Relaxed structures: I4/m Hf5Te4(110) on I4/mmm In(110)

4 cells of Hf5Te4(110) on 10 of In(110), with [001] along [1-1-3]; the film is strained by −1.1% and −1.9% in the plane and +1.2% along its normal. The learned potential PET-MAD placed the film on the substrate, for up to three pairs of terminations. DFT then relaxed up to 6 Å on each side of the interface, with the rest of the substrate held and the rest of the film rigid, and the same atoms of each slab alone.

The interface (40 Hf, 50 In and 32 Te atoms), relaxed in r2SCAN+rVV10:
122
Lattice="-3.3846 6.6448 0 -13.2281 -6.6448 0 0 0 38.4" pbc="T T F"
In -13.258 -3.324 6.828
In -9.935 -3.324 6.828
In -13.289 -0.001 6.828
In -9.966 -0.001 6.828
In -6.644 -0.001 6.828
In -3.321 -0.001 6.828
In -9.997 3.321 6.828
In -6.675 3.321 6.828
In -3.352 3.321 6.828
In -3.383 6.644 6.828
In -11.581 -4.989 9.164
In -14.935 -1.667 9.164
In -11.612 -1.667 9.164
In -8.29 -1.667 9.164
In -4.967 -1.667 9.164
In -11.643 1.656 9.164
In -8.321 1.656 9.164
In -4.998 1.656 9.164
In -1.676 1.656 9.164
In -5.029 4.978 9.164
In -13.259 -3.322 11.499
In -9.937 -3.322 11.499
In -6.614 -3.322 11.499
In -13.29 0 11.499
In -9.968 0 11.499
In -6.645 0 11.499
In -3.322 0 11.499
In 0 0 11.499
In -6.676 3.322 11.499
In -3.354 3.322 11.499
In -11.325 -4.844 13.746
In -15.394 -1.855 13.805
In -4.759 -1.692 13.808
In -8.44 -1.536 13.773
In -5.029 1.53 13.845
In -11.486 1.684 13.819
In -8.364 1.747 13.849
In -11.906 -1.55 13.871
In -1.568 0.008 14.124
In -4.697 4.026 15.583
In -7.239 -3.013 16.05
In -2.181 2.268 16
In -9.883 0.006 16.132
In -12.607 -5.688 16.227
In -6.683 0.111 16.205
In -13.917 -1.668 16.302
In -7.426 3.138 16.471
In -11.02 -2.839 16.582
In -3.646 -0.454 16.578
In -12.762 1.168 16.561
Hf -13.401 -3.666 18.594
Hf -5.886 -1.971 18.57
Hf -15.082 -0.355 18.779
Hf -7.697 1.281 18.847
Te -8.734 -1.395 18.947
Te -1.323 0.309 18.931
Te -3 3.653 18.902
Te -10.449 2.012 18.971
Te -10.812 -4.433 19.648
Te -12.445 -1.121 19.628
Te -5.032 0.569 19.63
Te -6.708 3.879 19.672
Hf -2.757 1.689 21.038
Hf -8.533 -3.317 21.075
Hf -10.204 0.001 21.067
Hf -4.439 5 21.052
Hf -12.994 -5.54 21.423
Hf -14.67 -2.229 21.418
Hf -7.214 -0.567 21.439
Hf -8.912 2.78 21.448
Hf -4.257 -1.132 21.85
Hf -13.396 0.506 21.848
Hf -11.706 -2.808 21.86
Hf -5.945 2.171 21.864
Te -1.983 -0.02 23.24
Te -3.675 3.298 23.244
Te -9.449 -1.693 23.271
Te -11.137 1.625 23.259
Hf -14.208 -4.076 23.921
Hf -6.748 -2.415 23.921
Hf -15.9 -0.754 23.921
Hf -8.44 0.907 23.921
Te -11.404 -4.741 24.003
Te -13.096 -1.418 24.003
Te -5.636 0.243 24.003
Te -7.328 3.565 24.003
Te -7.947 -3.022 26.491
Te -9.64 0.3 26.491
Te -2.179 1.961 26.491
Te -3.872 5.284 26.491
Hf -12.604 -5.353 26.575
Hf -14.296 -2.031 26.575
Hf -6.836 -0.37 26.575
Hf -8.528 2.953 26.575
Te -11.611 -2.771 27.28
Te -4.151 -1.11 27.28
Te -13.303 0.552 27.28
Te -5.843 2.213 27.28
Hf -9.344 -1.643 28.657
Hf -1.883 0.018 28.657
Hf -11.036 1.679 28.657
Hf -3.576 3.34 28.657
Hf -13.83 -3.888 29.014
Hf -6.37 -2.227 29.014
Hf -15.523 -0.565 29.014
Hf -8.062 1.096 29.014
Hf -10.848 -4.47 29.509
Hf -12.54 -1.148 29.509
Hf -5.08 0.514 29.509
Hf -6.772 3.836 29.509
Te -8.622 -3.37 30.933
Te -10.314 -0.048 30.933
Te -2.854 1.613 30.933
Te -4.546 4.936 30.933
Hf -13.348 -5.737 31.246
Hf -15.04 -2.415 31.246
Hf -7.58 -0.754 31.246
Hf -9.272 2.569 31.246
Te -12.304 -3.117 31.652
Te -4.844 -1.456 31.652
Te -13.997 0.205 31.652
Te -6.537 1.866 31.652

The strained slab of I4/m Hf5Te4(110) alone (40 Hf and 32 Te atoms), relaxed in r2SCAN+rVV10:
72
Lattice="-3.3846 6.6448 0 -13.2281 -6.6448 0 0 0 25.92" pbc="T T F"
Te -8.751 -1.315 6.566
Te -1.29 0.346 6.566
Te -10.442 2.008 6.565
Te -2.982 3.669 6.565
Hf -13.458 -3.673 6.962
Hf -5.999 -2.011 6.962
Hf -15.151 -0.349 6.961
Hf -7.69 1.31 6.961
Te -10.743 -4.386 7.287
Te -12.436 -1.064 7.287
Te -4.975 0.597 7.287
Te -6.668 3.919 7.287
Hf -8.55 -3.301 8.723
Hf -10.244 0.022 8.723
Hf -2.783 1.683 8.723
Hf -4.475 5.005 8.723
Hf -12.985 -5.524 9.192
Hf -14.678 -2.201 9.192
Hf -7.218 -0.54 9.192
Hf -8.91 2.782 9.192
Hf -11.696 -2.783 9.534
Hf -4.236 -1.122 9.534
Hf -13.388 0.54 9.534
Hf -5.927 2.201 9.534
Te -9.454 -1.672 10.927
Te -1.994 -0.011 10.927
Te -11.146 1.651 10.928
Te -3.686 3.312 10.928
Hf -14.22 -4.061 11.627
Hf -6.76 -2.4 11.627
Hf -15.912 -0.739 11.627
Hf -8.452 0.922 11.627
Te -11.416 -4.726 11.71
Te -13.108 -1.403 11.71
Te -5.648 0.258 11.71
Te -7.34 3.58 11.71
Te -7.959 -3.007 14.197
Te -9.652 0.315 14.197
Te -2.191 1.976 14.197
Te -3.884 5.299 14.197
Hf -12.616 -5.338 14.281
Hf -14.308 -2.016 14.281
Hf -6.848 -0.355 14.281
Hf -8.54 2.968 14.281
Te -11.623 -2.756 14.987
Te -4.163 -1.095 14.987
Te -13.315 0.567 14.987
Te -5.855 2.228 14.987
Hf -9.356 -1.628 16.364
Hf -1.895 0.033 16.364
Hf -11.048 1.694 16.364
Hf -3.588 3.355 16.364
Hf -13.842 -3.873 16.72
Hf -6.382 -2.211 16.72
Hf -15.535 -0.55 16.72
Hf -8.074 1.111 16.72
Hf -10.86 -4.455 17.215
Hf -12.552 -1.133 17.215
Hf -5.092 0.529 17.215
Hf -6.784 3.851 17.215
Te -8.634 -3.355 18.639
Te -10.326 -0.033 18.639
Te -2.866 1.629 18.639
Te -4.558 4.951 18.639
Hf -13.36 -5.722 18.952
Hf -15.052 -2.4 18.952
Hf -7.592 -0.738 18.952
Hf -9.284 2.584 18.952
Te -12.316 -3.102 19.358
Te -4.856 -1.441 19.358
Te -14.009 0.22 19.358
Te -6.549 1.882 19.358
